CuAl4Si (R-3m)

CuAl4Si was modelled from PtAl4Si (R-3m; itself a constructed crystal) by replacing Pt by Cu.

Method
Structure relaxed by r2SCAN in our DFT code. Relaxed separately: PBEsol (our DFT code).

Computing times, on virtual CPUs of a shared AMD EPYC server
Method | k-points | One run
r2SCAN (our DFT code) | 10×10×10 | 53 s on 1 CPU
PBEsol (our DFT code) | 10×10×10 | 38 s on 1 CPU
rMS-RPBEl (VASP) | 10×10×10 | not given
SCAN (GPAW) | 10×10×10 | not given
HSE06 (our DFT code) | 8×8×8 | 39 s on 4 CPUs
HSE03 (our DFT code) | 8×8×8 | 41 s on 4 CPUs
One run is the wall time to compute the 6-atom cell from scratch, at fixed geometry with those k-points, plus any analysis of its bands, orbitals and charges, which differs between methods.

The plasma energy is the unscreened one, from the bands' slopes on the Fermi surface, which was sampled on a fine grid of its own, and not on the k-mesh. It is not the plasmon's energy, which is shifted by transitions between bands. Among metals that have been measured, Drude fits to optical data mostly come within 10% of such values for simple and noble metals. They are up to about 40% lower for transition metals and their compounds, and lower still for strongly correlated ones. The mean over directions is a root mean square, and can be far from the value in any one direction: here the values in the basal plane and along c differ by a factor of up to 1.6. The resistivity is only the part that phonons cause in a perfect, ordered crystal, by the Boltzmann equation with harmonic phonons and no thermal expansion. In tests, half of 74 compounds measured 1.1 to 2 times r2SCAN's value, or 1.2 to 2.1 times PBEsol's, in part from their defects. A quarter measured more, carbides often several times as much, and a few about a third less than was computed. The mean over directions is the inverse of the mean conductivity, and is near a polycrystal's value.

Structure
data_CuAl4Si
_symmetry_space_group_name_H-M 'R-3m'
_symmetry_Int_Tables_number 166
_cell_length_a 4.193
_cell_length_b 4.193
_cell_length_c 19.801
_cell_angle_alpha 90
_cell_angle_beta 90
_cell_angle_gamma 120
loop_
_atom_site_label
_atom_site_fract_x
_atom_site_fract_y
_atom_site_fract_z
Al1 0 0 0.1213
Al2 0 0 0.3679
Si1 0 0 0.5
Cu1 0 0 0

Properties
Property | Method and value
Formation energy (eV/atom) | r2SCAN gives −0.047, PBEsol gives −0.049
Volume per atom (Å³) | r2SCAN gives 16.75, PBEsol gives 16.73
Resistivity from phonons at 300 K (mean over directions), in μΩ cm | r2SCAN gives 12.9, PBEsol gives 12.8
Drude plasma energy (mean over directions), in eV | r2SCAN gives 6.36, PBEsol gives 6.41

It has no band gap in r2SCAN. It has none in HSE06 or HSE03 either.

Stability
At 0 K, r2SCAN finds no imaginary vibration in a supercell of 384 atoms.